Relaxed structures: amorphous SiO2/HfO2 with an oxide layer of 50% Na and 50% V

Each slab has the added oxide between SiO2 below and HfO2 above. Learned potentials melted, quenched and relaxed it. DFT then relaxed only its middle, for up to 12 steps.

A slab (Hf24Na4O108Si24V4), relaxed in r2SCAN:
164
Lattice="10.5 0 0 0 10.5 0 0 0 29" pbc="T T F"
O 4.816 9.271 5.23
O 5.303 1.534 5.356
O 7.318 10.379 5.441
O 2.946 6.941 5.453
O 1.127 8.597 5.544
O 5.71 4.229 5.657
Si 5.718 0.02 5.803
O 1.994 0.681 5.873
O 5.503 6.865 5.938
Si 4.252 7.87 5.946
O 0.053 6.23 6.02
Si 1.434 7.113 6.139
O 9.991 10.393 6.147
Si 5.011 2.874 6.238
O 3.381 3.003 6.204
O 7.854 5.862 6.156
O 0.699 2.908 6.313
O 8.59 2.023 6.431
Si 6.28 5.552 6.444
Si 1.025 9.971 6.372
Si 8.499 0.38 6.453
Si 2.096 2.129 6.629
Si 9.253 5.872 6.988
Si 9.8 2.844 7.161
O 5.594 0.103 7.427
O 3.852 8.416 7.412
O 9.397 4.352 7.527
O 5.571 2.79 7.783
O 1.685 7.072 7.758
O 1.512 9.627 7.902
O 8.112 10.235 7.896
O 6.005 5.307 8.045
O 2.183 1.842 8.234
O 9.069 6.907 8.252
Si 2.499 8.381 8.294
O 10.091 1.973 8.497
Si 6.66 10.375 8.608
Si 5.738 3.947 8.921
Si 1.022 2.211 9.309
O 6.318 8.972 9.392
O 4.207 4.116 9.494
O 1.481 3.742 9.643
O 6.649 1.034 9.741
Si 9.423 7.029 9.832
O 2.807 8.292 9.871
O 0.461 7.332 10.13
O 6.689 3.805 10.21
Si 2.855 4.244 10.36
O 9.023 5.644 10.53
O 8.57 8.243 10.474
O 0.894 1.374 10.717
O 2.605 5.795 10.733
Si 1.925 7.264 10.793
Si 7.024 8.555 10.795
O 8.885 0.794 11.141
Si 7.287 0.855 11.229
O 9.733 3.259 11.211
Si 10.079 1.752 11.636
O 6.424 7.298 11.642
O 3.038 3.317 11.689
Si 6.631 3.701 11.844
Si 9.361 4.719 11.806
O 6.836 9.885 11.754
O 6.76 2.074 12.173
O 1.865 7.676 12.338
O 5.295 4.255 12.539
O 7.893 4.466 12.519
O 0.035 5.295 12.715
Na 3.533 0.511 12.868
Si 3.816 3.704 13.096
O 10.161 1.648 13.245
O 4.652 8.562 13.342
V 6.089 7.532 13.398
Hf 1.52 6.281 13.705
O 2.929 4.867 13.786
O 4.08 2.431 14.012
O 7.228 8.389 14.219
O 5.919 6.304 14.537
V 3.841 8.652 14.949
V 9.66 1.761 14.983
Na 6.166 2.512 14.997
O 0.146 6.79 15.022
O 2.751 7.379 15.026
O 3.168 10.147 14.991
O 8.848 0.385 15.547
O 8.52 3.05 15.578
O 0.559 1.969 15.726
Na 2.807 1.844 15.809
O 5.152 8.538 16.068
Hf 6.929 7.372 16.2
Si 10.368 7.682 16.311
O 8.815 8.245 16.316
O 8.118 5.579 16.608
O 0.758 9.008 16.569
O 6.312 3.754 17.041
V 8.095 3.984 17.069
Hf 8.366 10.152 17.484
O 6.748 0.836 17.643
O 5.89 6.316 17.625
O 0.066 6.631 17.601
O 2.914 3.537 17.656
O 9.966 3.878 17.745
O 2.735 0.703 17.842
Na 4.817 10.05 17.799
O 9.948 0.997 17.886
O 2.968 6.044 17.896
O 7.018 8.596 17.952
Hf 4.631 4.735 18.053
Hf 1.262 4.77 18.172
Hf 1.042 10.171 18.197
O 9.567 9.169 18.819
O 7.97 3.302 18.886
Hf 6.448 1.889 19.335
Hf 2.989 2.057 19.314
Hf 9.847 2.334 19.345
O 4.835 3.256 19.332
O 4.612 8.459 19.338
O 1.495 8.56 19.313
Hf 3.037 7.338 19.448
Hf 6.291 7.338 19.352
Hf 10.025 7.386 19.437
O 1.216 3.325 19.549
O 8.22 6.515 19.782
O 4.699 0.845 19.854
O 1.168 0.862 19.902
O 8.217 0.938 19.9
O 4.738 5.904 19.852
O 1.158 6.003 19.862
O 2.961 2.018 21.506
O 6.457 2.015 21.507
O 9.961 2.014 21.512
O 2.963 7.268 21.514
O 6.459 7.265 21.516
O 9.958 7.264 21.516
O 2.956 4.742 21.708
O 6.457 4.74 21.707
O 9.962 4.737 21.707
O 2.957 9.993 21.711
O 6.46 9.987 21.706
O 9.958 9.989 21.703
Hf 1.207 0.604 21.993
Hf 4.71 0.602 21.994
Hf 8.208 0.603 21.993
Hf 1.209 5.853 22
Hf 4.707 5.855 22.001
Hf 8.211 5.854 21.998
Hf 2.958 3.265 23.093
Hf 6.457 3.267 23.091
Hf 9.959 3.268 23.094
Hf 2.958 8.518 23.098
Hf 6.46 8.516 23.098
Hf 9.959 8.52 23.095
O 1.216 1.972 23.466
O 4.71 1.972 23.465
O 8.202 1.975 23.463
O 1.207 4.412 23.526
O 4.704 4.412 23.522
O 8.21 4.414 23.518
O 1.215 7.225 23.47
O 4.709 7.222 23.475
O 8.21 7.224 23.471
O 1.204 9.665 23.52
O 4.71 9.662 23.519
O 8.21 9.666 23.519

A slab (Hf24Na4O108Si24V4), relaxed in r2SCAN:
164
Lattice="10.5 0 0 0 10.5 0 0 0 29" pbc="T T F"
O 3.835 1.949 5.233
O 5.42 7.312 5.232
O 4.566 9.791 5.315
O 7.179 9.641 5.394
O 4.214 4.76 5.48
O 2.009 0.063 5.667
O 0.617 8.298 5.724
O 9.753 10.49 5.725
O 2.869 7.014 5.771
Si 5.799 8.831 5.798
Si 3.579 0.453 5.876
O 0.619 5.64 5.859
Si 4.319 6.324 5.975
O 7.817 1.751 6.082
Si 3.627 3.347 6.079
Si 8.202 0.136 6.205
Si 0.658 9.84 6.221
O 2.006 3.444 6.257
Si 1.352 7.005 6.319
O 9.778 3.491 6.367
Si 0.667 4.243 6.689
Si 8.435 2.931 7.067
O 5.976 8.555 7.391
O 3.978 0.544 7.454
O 4.425 3.103 7.475
O 7.401 4.099 7.59
O 4.625 6.351 7.578
O 0.725 9.852 7.83
O 8.092 10.269 7.8
O 1.272 7.04 7.953
O 9.266 6.039 8.087
Si 4.677 1.736 8.313
O 0.771 4.534 8.288
O 8.822 2.155 8.434
Si 5.634 7.336 8.404
O 6.238 1.427 8.637
Si 7.953 5.252 8.649
Si 7.788 0.97 8.848
Si 0.254 6.056 8.75
O 6.863 6.361 8.854
O 2.7 8.695 9.179
Si 1.394 9.667 9.293
O 3.885 1.856 9.7
Na 0.758 2.619 9.769
O 5.123 7.898 9.813
O 1.944 0.531 9.944
O 8.37 4.633 10.075
O 0.245 8.997 10.198
O 0.232 6.395 10.307
O 7.989 0.555 10.401
Si 3.714 8.434 10.394
O 6.085 3.718 10.815
Si 3.379 0.855 10.977
O 4.052 9.842 11.087
Si 10.255 7.773 11.153
Si 7.551 4.164 11.413
O 3.15 7.337 11.425
O 10.283 1.218 11.493
O 8.778 7.87 11.64
Si 8.673 1.26 11.72
O 3.624 3.982 11.705
Na 6.945 9.08 11.684
O 4.642 1.556 11.93
O 8.311 2.802 11.868
Si 5.019 3.13 11.915
O 2.323 0.928 12.335
O 1.138 3.217 12.37
O 0.734 7.741 12.489
Si 0.896 1.61 12.636
O 7.571 5.203 12.641
Si 2.213 7.14 12.737
Si 2.468 4.057 12.836
O 8.226 0.438 13.038
O 2.028 5.577 13.069
O 5.769 3.383 13.302
Na 9.156 7.286 13.877
O 2.902 7.891 13.978
Na 4.081 0.838 14.13
O 0.225 1.234 14.059
O 3.067 3.342 14.143
Hf 6.533 4.887 14.392
O 5.463 6.568 14.427
V 9.176 0.451 14.621
O 5.15 9.289 14.554
V 4.422 7.887 14.914
O 9.399 9.405 14.968
O 5.312 3.779 15.675
O 8.01 5 15.687
V 3.689 3.44 15.834
O 8.441 1.243 15.907
O 3.23 1.79 16.171
O 2.872 4.893 16.268
O 3.908 7.863 16.545
O 8.439 7.712 17.358
Hf 7.941 4.883 17.67
O 6.352 6.126 17.703
O 9.294 3.212 17.804
O 6.812 3.153 17.879
O 9.4 10.245 17.947
O 1.65 10.268 17.899
O 4.156 10.328 17.942
O 4.057 3.309 17.953
O 6.968 10.177 17.976
Hf 8.202 1.528 18.099
O 1.546 3.23 18.091
O 1.841 6.808 18.075
Hf 2.938 8.668 18.15
Hf 2.96 1.495 18.233
Hf 2.735 4.903 18.277
V 8.289 8.893 18.425
O 9.605 5.401 18.934
Hf 5.545 3.288 19.427
Hf 0.073 3.373 19.373
Hf 5.713 6.653 19.441
O 4.467 8.322 19.413
Hf 0.343 10.338 19.449
Hf 5.547 10.264 19.408
O 4.303 5.207 19.532
Hf 0.392 6.827 19.505
O 9.633 1.551 19.627
O 9.648 8.48 19.614
O 4.433 1.541 19.692
O 7.024 8.443 19.814
O 1.681 1.422 19.917
O 6.933 1.495 19.85
O 6.938 4.934 19.927
O 1.685 8.593 19.913
O 1.477 5.018 19.952
O 0.515 3.244 21.567
O 5.76 3.26 21.566
O 0.518 6.747 21.569
O 5.763 6.75 21.567
O 5.762 10.248 21.559
O 0.511 10.253 21.562
O 3.039 3.254 21.766
O 8.288 3.254 21.761
O 8.294 6.748 21.756
O 3.042 6.751 21.762
O 8.285 10.249 21.765
O 3.039 10.253 21.754
Hf 1.923 1.502 22.048
Hf 7.176 1.502 22.048
Hf 1.926 8.502 22.046
Hf 7.175 8.497 22.047
Hf 1.926 5.002 22.053
Hf 7.173 5.002 22.051
Hf 9.76 3.249 23.15
Hf 9.759 6.748 23.149
Hf 9.762 10.249 23.147
Hf 4.51 10.251 23.142
Hf 4.51 3.253 23.152
Hf 4.511 6.752 23.152
O 0.553 1.497 23.521
O 5.802 1.503 23.515
O 0.553 4.997 23.523
O 5.804 5.005 23.526
O 0.553 8.504 23.516
O 5.803 8.502 23.519
O 3.362 1.5 23.573
O 8.613 1.502 23.575
O 3.362 5.005 23.583
O 8.612 5.002 23.578
O 3.363 8.506 23.573
O 8.613 8.495 23.575

A slab (Hf24Na4O108Si24V4), relaxed in r2SCAN:
164
Lattice="10.5 0 0 0 10.5 0 0 0 29" pbc="T T F"
O 3.696 0.195 5.293
O 1.957 2.213 5.331
O 0.95 10.071 5.38
O 6.264 9.827 5.493
O 7.103 7.134 5.666
O 8.821 9.131 5.676
Si 2.177 0.62 5.753
O 6.562 4.452 5.761
O 1.336 4.87 5.847
O 9.173 5.46 5.757
O 0.394 7.495 6.008
Si 5.102 0.3 6.149
O 3.919 3.954 6.106
Si 7.304 8.705 6.121
Si 2.313 3.588 6.197
Si 7.601 5.665 6.204
Si 10.387 9.056 6.164
O 5.554 1.892 6.269
Si 0.138 5.901 6.358
Si 5.445 3.518 6.563
O 2.238 0.575 7.362
O 4.855 10.169 7.634
O 2.057 3.175 7.745
O 6.982 8.707 7.735
O 10.259 9.547 7.707
O 7.612 5.646 7.826
O 0.058 5.784 7.972
O 5.776 3.847 8.153
Si 1.889 1.726 8.429
O 4.657 7.613 8.539
Si 5.565 8.991 8.499
O 0.335 1.472 8.825
Si 6.919 4.729 8.957
Si 10.296 10.442 9.035
Si 0.456 6.053 9.485
O 3.665 5.511 9.647
O 1.456 7.323 9.708
O 8.87 0.137 9.802
O 2.705 1.534 9.768
O 7.702 3.636 9.843
Si 4.834 6.595 9.841
O 6.244 5.819 9.916
O 5.807 9.573 9.973
O 1.209 4.737 10.084
O 0.727 9.747 10.173
O 9.597 6.404 10.291
Si 2.695 4.838 10.736
Si 1.522 8.522 10.809
O 4.795 1.34 11.095
O 3.021 9.008 11.141
Si 5.666 0.031 11.264
Si 8.645 0.604 11.344
Si 3.254 1.852 11.264
O 3.314 3.496 11.322
O 4.843 7.265 11.315
Si 7.898 3.447 11.447
O 8.947 2.197 11.587
O 7.112 0.46 11.75
Si 9.252 6.188 11.862
O 8.356 4.88 11.98
O 2.605 5.826 12.019
Si 4.116 8.401 12.187
O 1.034 7.954 12.277
O 6.584 3.275 12.414
O 9.431 10.14 12.392
O 8.658 7.543 12.51
O 5.119 9.632 12.511
O 2.523 1.389 12.573
O 0.045 5.656 12.669
Si 1.415 6.463 12.896
Na 0.618 0.886 13.543
O 3.593 7.937 13.633
V 8.886 8.953 13.723
Na 2.803 3.427 13.906
Si 6.694 3.894 13.933
O 6.769 5.518 14.102
O 1.761 6.163 14.419
O 7.346 8.804 14.401
O 0.225 2.947 14.511
O 8.061 3.222 14.554
O 5.454 3.447 14.863
O 9.564 7.685 14.883
O 9.516 10.17 14.881
Na 5.43 10.391 14.892
Hf 7.641 6.723 15.385
V 3.324 7.527 15.38
V 9.541 3.509 15.475
O 9.114 5.356 15.611
O 4.023 6.001 15.657
O 1.764 8.145 15.826
Hf 0.394 6.56 15.965
O 4.415 8.662 16.132
O 3.308 3.482 16.401
O 0.786 4.551 16.446
Hf 5.116 4.425 16.609
Hf 8.527 9.923 16.63
O 6.928 0.485 16.709
O 9.377 2.487 16.83
O 6.425 6.035 16.862
O 7.77 8.107 17.065
V 1.877 3.516 17.306
O 1.555 1.868 17.568
O 6.11 2.953 17.728
O 10.199 6.952 17.731
O 2.959 7.123 17.749
O 4.22 0.478 17.804
O 9.476 0.083 18.172
Hf 3.969 8.848 18.175
Hf 6.048 0.865 18.468
Hf 6.741 7.236 18.65
O 5.97 9.273 18.701
Hf 9.771 2.051 18.835
O 2.357 4.156 18.795
O 4.829 4.932 18.76
O 10.14 4.004 18.902
O 7.671 5.211 19.054
O 2.425 9.703 19.082
Hf 2.796 1.105 19.265
Hf 9.76 5.86 19.332
Hf 3.02 6.006 19.338
Na 0.181 8.969 19.255
Hf 6.361 3.857 19.516
O 7.84 2.165 19.654
O 4.633 7.367 19.689
O 4.686 1.99 19.82
O 8.3 7.451 19.806
O 0.999 1.763 19.905
O 1.132 6.75 19.877
O 2.858 0.603 21.467
O 6.363 0.603 21.467
O 9.861 0.603 21.468
O 2.865 5.854 21.467
O 6.367 5.853 21.463
O 9.863 5.852 21.466
O 2.866 3.131 21.667
O 6.368 3.132 21.664
O 9.866 3.131 21.665
O 2.865 8.382 21.661
O 6.364 8.381 21.658
O 9.866 8.381 21.661
Hf 1.115 7.27 21.948
Hf 4.614 7.269 21.947
Hf 8.115 7.269 21.946
Hf 1.115 2.019 21.953
Hf 4.618 2.021 21.951
Hf 8.116 2.018 21.953
Hf 2.867 4.605 23.053
Hf 6.368 4.608 23.051
Hf 9.866 4.605 23.053
Hf 2.864 9.857 23.051
Hf 6.364 9.854 23.05
Hf 9.863 9.855 23.051
O 1.112 0.651 23.425
O 4.612 0.652 23.423
O 8.113 0.652 23.428
O 1.116 5.9 23.422
O 4.618 5.901 23.42
O 8.115 5.904 23.424
O 1.115 3.459 23.481
O 4.619 3.461 23.478
O 8.116 3.462 23.478
O 1.114 8.71 23.473
O 4.615 8.709 23.474
O 8.112 8.711 23.47

A slab (Hf24Na4O108Si24V4), relaxed in r2SCAN:
164
Lattice="10.5 0 0 0 10.5 0 0 0 29" pbc="T T F"
O 8.274 3.358 5.126
O 6.327 1.685 5.207
O 5.627 4.313 5.441
O 10.084 5.055 5.535
O 4.597 10.316 5.567
O 1.891 0.118 5.666
Si 6.782 3.162 5.698
O 0.167 2.249 5.84
Si 9.652 3.538 5.982
O 1.067 7.062 5.988
O 9.02 7.674 6.007
O 9.786 10.264 5.967
Si 5.993 0.391 6.135
O 7.184 9.766 6.069
O 3.271 8.268 6.207
O 3.303 5.57 6.282
Si 10.114 6.482 6.345
Si 3.222 9.884 6.287
Si 0.534 0.724 6.37
Si 8.67 9.215 6.498
Si 4.653 4.762 6.707
Si 2.508 6.942 6.699
O 6.888 3.154 7.326
O 4.352 3.371 7.544
O 9.363 3.619 7.565
O 5.704 0.952 7.659
O 5.41 5.811 7.673
O 3.261 10.345 7.84
O 9.987 6.098 7.937
O 0.81 0.624 7.999
Si 5.638 2.513 8.132
O 8.748 9.251 8.119
O 2.224 7.022 8.292
Si 9.175 4.836 8.604
O 6.569 7.898 8.617
Si 2.168 0.381 8.889
O 7.698 5.417 8.868
Si 6.348 6.304 8.873
Na 4.698 9.178 9.206
O 2.593 1.925 9.316
Si 7.737 8.875 9.299
O 3.059 4.708 9.575
O 5.754 2.661 9.715
Si 2.55 6.274 9.706
O 6.774 10.034 9.93
O 9.769 4.386 10.004
O 2.068 9.947 10.218
Si 2.702 3.231 10.293
O 3.604 7.343 10.343
O 5.847 6.119 10.367
O 8.658 8.31 10.48
O 1.211 6.174 10.608
O 9.546 0.445 10.802
O 1.338 3.544 11.107
Si 0.386 4.864 11.077
Si 5.41 2.647 11.382
O 3.806 2.828 11.381
Si 9.224 9.561 11.462
Si 6.461 10.146 11.557
O 5.213 9.052 11.675
O 5.97 1.17 11.783
Si 4.091 7.86 11.846
Si 1.609 9.609 11.804
Na 9.641 2.308 11.909
O 6.052 4.044 11.894
Si 5.993 5.664 11.919
O 0.151 8.917 12.019
O 10.072 5.049 12.415
O 2.739 8.563 12.393
O 7.8 9.749 12.38
O 4.725 6.534 12.552
O 1.657 0.449 12.688
O 7.33 6.149 12.658
V 8.854 5.743 13.541
O 0.564 2.752 13.729
O 5.036 2.542 13.755
V 1.263 1.377 14.188
O 9.45 7.067 14.187
O 8.677 4.532 14.692
O 2.736 1.672 15.025
V 4.541 1.745 15.081
O 5.297 0.174 15.176
O 0.161 0.654 15.335
O 3.451 6.033 15.35
Na 10.372 8.544 15.847
O 8.153 1.011 16.012
O 0.677 5.755 16.126
Na 5.351 4.942 16.233
O 8.071 8.746 16.256
O 4.879 2.661 16.455
Hf 6.758 10.207 16.521
Si 9.631 1.062 16.629
Hf 9.581 4.728 16.611
V 2.4 6.068 16.594
O 8.207 6.049 16.902
O 9.866 2.578 17.238
O 2.585 7.549 17.447
O 10.011 10.35 17.629
O 2.942 4.86 17.676
Hf 8.074 7.714 18.019
O 6.288 0.921 18.093
O 6.384 8.884 18.141
O 6.158 4.24 18.274
O 10.021 4.758 18.55
Hf 5.097 2.533 18.611
O 3.034 9.947 18.592
O 9.909 7.836 18.811
O 3.087 2.556 18.869
Hf 2.959 8.072 19.408
Hf 9.819 2.743 19.521
O 8.677 1.135 19.602
O 4.327 6.34 19.576
Hf 2.823 4.669 19.707
O 7.849 6.426 19.651
Hf 9.973 10.04 19.661
O 0.759 1.205 19.822
Hf 6.127 5.405 19.848
O 1.579 6.398 19.826
Hf 6.26 10.164 19.779
Hf 2.759 0.788 19.918
Hf 10.055 6.098 19.966
O 4.846 1.154 20.131
O 8.108 9.174 20.22
O 1.077 3.812 20.335
O 4.714 3.866 20.314
O 4.71 8.928 20.322
O 1.306 9.08 20.319
O 8.327 3.793 20.351
O 2.934 5.074 21.917
O 6.436 5.079 21.918
O 9.927 5.079 21.919
O 2.934 10.323 21.912
O 6.435 10.327 21.913
O 9.926 10.328 21.913
O 2.938 2.548 22.107
O 6.439 2.55 22.113
O 9.937 2.552 22.111
O 2.937 7.797 22.109
O 6.437 7.8 22.113
O 9.936 7.8 22.111
Hf 1.187 3.663 22.399
Hf 4.688 3.664 22.399
Hf 8.187 3.668 22.402
Hf 1.187 8.912 22.395
Hf 4.689 8.912 22.396
Hf 8.186 8.917 22.399
Hf 2.937 1.076 23.495
Hf 6.438 1.077 23.499
Hf 9.936 1.078 23.497
Hf 2.937 6.327 23.499
Hf 6.438 6.328 23.503
Hf 9.935 6.329 23.502
O 1.188 2.223 23.924
O 4.686 2.223 23.925
O 8.188 2.225 23.925
O 1.186 5.033 23.87
O 4.687 5.032 23.872
O 8.185 5.035 23.88
O 1.188 7.475 23.925
O 4.686 7.475 23.926
O 8.188 7.476 23.927
O 1.185 10.282 23.865
O 4.686 10.282 23.867
O 8.185 10.284 23.875

A slab (Hf24Na4O108Si24V4), relaxed in r2SCAN:
164
Lattice="10.5 0 0 0 10.5 0 0 0 30" pbc="T T F"
O 10.432 10.447 5.479
O 2.629 0.649 5.58
O 0.204 5.222 5.577
O 7.85 9.579 5.603
O 2.8 4.302 5.697
O 0.784 2.546 5.758
O 5.471 4.987 5.809
O 8.093 5.905 5.768
O 9.876 7.841 5.931
O 6.049 7.687 5.962
O 5.212 10.276 5.976
Si 1.084 0.961 6.061
Si 1.238 4.073 6.158
Si 9.383 9.387 6.172
O 4.524 2.376 6.293
Si 6.55 6.152 6.275
Si 9.622 6.257 6.278
Si 4.026 0.804 6.449
Si 4.257 4.004 6.392
Si 6.425 9.243 6.36
O 1.032 0.646 7.649
O 1.184 4.244 7.77
O 9.28 9.691 7.778
O 4.113 4.438 7.95
O 6.723 6.075 7.87
O 9.85 6.064 7.896
O 3.598 0.367 7.982
O 6.734 9.429 7.962
Si 8.024 10.09 8.726
Si 2.177 0.593 8.771
O 7.815 1.216 8.816
Si 0.467 5.274 8.79
O 5.628 2.714 9.096
O 2.2 2.064 9.417
Si 4.707 4.009 9.377
O 1.587 6.188 9.479
Si 6.693 6.202 9.476
O 10.174 4.37 9.832
Si 6.953 2.129 9.859
O 5.993 7.604 9.865
O 1.713 10.063 9.934
O 5.657 5.107 10.066
O 8.226 9.567 10.236
O 8.088 5.883 10.256
O 7.893 3.281 10.505
O 3.593 3.867 10.553
Si 8.872 4.536 10.771
O 4.348 9.462 10.814
Si 2.642 2.585 10.863
Si 2.031 6.622 10.976
O 3.625 6.918 10.982
Si 4.893 7.956 11
O 6.367 1.289 11.094
O 1.173 7.918 11.339
Si 1.239 9.514 11.405
O 3.606 1.487 11.528
O 1.359 2.955 11.742
Si 8.678 9.539 11.805
O 10.25 9.966 11.842
Si 3.858 10.471 12.014
O 1.65 5.501 12.058
O 9.632 4.483 12.233
O 5.6 7.742 12.423
O 8.289 8.09 12.383
Si 0.754 4.237 12.549
Na 5.022 5.233 12.516
O 2.393 9.935 12.482
Si 6.468 0.894 12.664
O 7.883 0.111 12.752
O 5.137 0.008 13.007
O 7.138 5.794 13.198
Si 7.03 7.354 13.158
O 6.392 2.168 13.656
O 0.945 3.954 14.094
O 4.541 4.294 14.501
Na 8.708 5.08 14.507
O 3.522 1.829 14.604
O 6.878 8.071 14.639
V 4.971 2.652 14.713
O 1.082 0.993 15.248
O 0.286 6.066 15.31
O 9.452 8.474 15.289
V 0.772 4.467 15.862
Na 9.498 0.976 15.967
V 7.922 8.501 15.969
V 2.264 1.539 16.168
O 9.911 3.648 16.169
O 5.325 2.753 16.337
O 2.295 3.426 16.32
O 7.619 10.126 16.296
O 3.241 6.271 16.418
O 3.361 0.273 16.598
Hf 4.231 4.663 16.648
O 8.315 6.693 16.661
Hf 10.283 7.237 16.9
O 0.815 5.464 17.657
O 5.865 5.174 17.838
O 9.44 8.995 17.771
O 1.456 1.161 17.913
Na 7.424 2.981 17.869
O 1.322 8.252 17.979
O 3.884 8.319 18.066
O 6.312 1.061 18.199
O 9.127 1.423 18.234
O 6.838 8.294 18.157
Hf 2.699 9.928 18.295
O 3.33 4.636 18.425
Hf 2.747 6.626 18.387
Hf 7.542 6.15 18.517
Hf 7.816 10.298 18.466
O 8.699 4.54 18.899
O 9.522 6.848 19.054
Hf 0.119 1.276 19.489
Hf -0.001 4.95 19.558
Hf 5.299 8.351 19.556
Hf 10.408 8.553 19.637
O 4.093 10.256 19.63
O 6.282 3.238 19.817
O 4.215 6.606 19.815
Hf 5.276 1.487 19.855
Hf 4.787 4.513 19.897
O 1.373 6.564 20.047
O 1.371 10.048 20.017
O 0.758 3.108 20.056
O 9.273 10.134 20.052
O 3.782 2.81 20.206
O 6.603 10.086 20.18
O 6.846 6.723 20.294
O 5.308 8.419 21.639
O 0.088 4.998 21.702
O 0.173 1.235 21.811
O 5.355 4.996 21.801
O 0.117 8.255 21.77
O 5.475 1.353 21.928
O 2.741 4.856 21.93
O 2.663 8.318 21.871
O 2.68 1.2 22.017
Hf 1.84 3.064 22.158
O 7.936 4.557 22.22
Hf 1.634 6.519 22.177
Hf 1.552 10.015 22.241
Hf 6.667 10.013 22.164
Hf 6.877 6.383 22.348
O 7.911 8.409 22.391
O 7.986 0.925 22.816
Hf 6.788 2.862 23.306
Hf 4.151 8.291 23.285
Hf 9.514 4.742 23.404
Hf 4.27 4.992 23.439
Hf 9.573 8.084 23.442
Hf 4.202 1.105 23.538
Hf 9.747 1.405 23.537
O 3.427 3.069 23.609
O 0.511 3.068 23.684
O 0.32 6.495 23.746
O 5.499 6.821 23.722
O 5.446 9.828 23.734
O 3.007 6.609 23.775
O 2.896 9.952 23.847
O 8.38 6.435 23.865
O 10.419 9.979 23.89
O 8.598 3.015 24.246
O 5.959 4.348 24.226
O 5.728 1.795 24.546

A slab (Hf24Na4O108Si24V4), relaxed in r2SCAN:
164
Lattice="10.5 0 0 0 10.5 0 0 0 29" pbc="T T F"
O 8.019 7.15 5.135
O 6.321 9.27 5.241
O 5.318 6.712 5.387
O 4.869 4.063 5.528
O 8.17 0.663 5.591
Si 6.573 7.713 5.713
O 5.598 1.404 5.763
O 0.346 6.641 5.783
O 3.066 2.214 5.941
Si 6.651 0.181 6.027
O 2.818 5.676 6.034
Si 4.449 5.534 6.128
O 0.367 1.914 6.179
Si 9.285 6.987 6.174
Si 4.62 2.615 6.26
O 8.524 3.012 6.36
Si 9.27 1.555 6.456
O 1.88 10.378 6.506
Si 1.857 1.486 6.738
Si 1.638 6.504 6.784
O 9.398 8.479 6.826
O 8.886 5.684 7.056
O 2.342 7.92 7.104
O 6.735 7.722 7.333
Si 8.494 4.187 7.473
O 6.513 10.289 7.626
O 4.791 5.529 7.723
Si 1.972 9.331 7.739
O 9.37 0.597 7.779
O 4.869 2.918 7.862
Si 9.541 9.507 8.082
O 7.057 4.287 8.173
O 2.27 1.735 8.326
O 1.124 5.967 8.251
Si 6.81 8.898 8.443
O 9.59 3.572 8.501
Si 5.484 4.293 8.518
O 0.569 9.319 8.575
O 3.149 9.835 8.731
O 8.326 9.043 9.068
Si 2.838 0.752 9.521
O 5.731 8.605 9.571
O 9.461 5.798 9.848
Si 0.599 5.97 9.759
Si 9.712 4.156 9.995
O 5.368 4.565 10.097
O 4.162 1.073 10.383
O 0.815 4.428 10.395
O 1.621 0.609 10.616
O 1.096 7.167 10.664
O 8.825 3.374 11.043
O 3.544 7.88 10.96
Si 5.122 8.268 11.018
Si 5.645 5.253 11.54
O 5.892 6.89 11.498
Si 2.155 7.722 11.746
Si 4.63 0.68 11.947
O 5.206 9.6 11.922
Si 1.682 0.2 12.188
O 6.893 4.608 12.335
O 1.518 9.08 12.346
O 4.277 4.977 12.355
O 8.543 10.467 12.378
Si 8.379 3.958 12.532
O 5.522 1.7 12.688
O 3.135 0.61 12.76
Na 1.028 4.312 12.818
O 2.271 6.605 12.921
O 0.489 0.966 13.02
O 9.407 5.021 13.079
Na 8.813 7.143 13.225
V 9.213 0.964 13.404
O 8.492 2.562 13.409
Si 3.471 5.677 13.572
O 4.58 6.762 14.181
Na 4.287 2.4 14.392
O 2.824 4.579 14.498
O 8.947 0.304 15.024
O 9.524 8.18 15.349
O 4.968 9.393 15.48
V 4.869 7.627 15.654
O 6.318 1.371 15.87
O 0.772 10.098 16.072
V 9.507 9.558 16.154
Na 1.59 4.418 16.315
O 6.308 7.089 16.355
O 2.961 1.524 16.5
V 5.987 10.445 16.529
O 0.305 2.133 16.594
O 3.546 7.232 16.585
Si 1.437 0.971 16.655
O 7.428 9.606 16.709
O 9.483 9.061 17.941
O 5.419 0.652 18.185
O 1.511 0.745 18.331
O 5.188 3.207 18.32
O 8.598 3.509 18.271
O 1.595 6.043 18.323
O 5.106 8.567 18.322
O 8.653 1.005 18.395
O 1.752 3.314 18.384
O 8.699 6.419 18.377
Hf 6.764 7.275 18.438
O 1.737 8.554 18.416
Hf 3.439 2.169 18.534
O 5.137 6.027 18.46
Hf 10.307 2.29 18.594
Hf 6.988 2.24 18.706
Hf 0.038 7.425 18.733
Hf 3.407 7.378 18.683
O 7.134 8.877 19.73
Hf 8.661 4.892 19.828
Hf 8.8 10.072 19.807
Hf 1.698 4.725 19.881
Hf 5.162 4.672 19.907
Hf 1.709 9.945 19.901
Hf 5.255 9.926 19.857
O 3.5 0.883 20.136
O 3.448 3.59 20.118
O 10.384 3.716 20.057
O 6.954 3.635 20.157
O 10.438 8.841 20.223
O 3.482 8.863 20.182
O 6.899 0.912 20.306
O 10.45 0.944 20.289
O 3.375 6.127 20.327
O 6.917 6.171 20.267
O 10.433 6.182 20.343
O 1.691 5.024 21.98
O 5.186 5.025 21.982
O 8.696 5.027 21.982
O 1.686 10.275 21.974
O 5.196 10.276 21.976
O 8.691 10.277 21.975
O 1.695 2.303 22.163
O 5.189 2.304 22.168
O 8.692 2.303 22.168
O 1.692 7.549 22.172
O 5.191 7.551 22.17
O 8.689 7.552 22.171
Hf 3.441 1.185 22.454
Hf 6.941 1.186 22.456
Hf 10.443 1.184 22.455
Hf 3.441 6.432 22.465
Hf 6.94 6.435 22.462
Hf 10.44 6.433 22.465
Hf 1.693 3.768 23.561
Hf 5.19 3.768 23.563
Hf 8.694 3.768 23.561
Hf 1.691 9.019 23.559
Hf 5.192 9.02 23.559
Hf 8.691 9.023 23.56
O 3.437 5.059 23.938
O 6.941 5.062 23.933
O 10.445 5.061 23.939
O 3.438 10.309 23.922
O 6.943 10.315 23.931
O 10.44 10.313 23.93
O 3.441 2.615 23.988
O 6.941 2.621 23.984
O 10.444 2.619 23.981
O 3.443 7.869 23.991
O 6.939 7.872 23.988
O 10.439 7.871 23.988
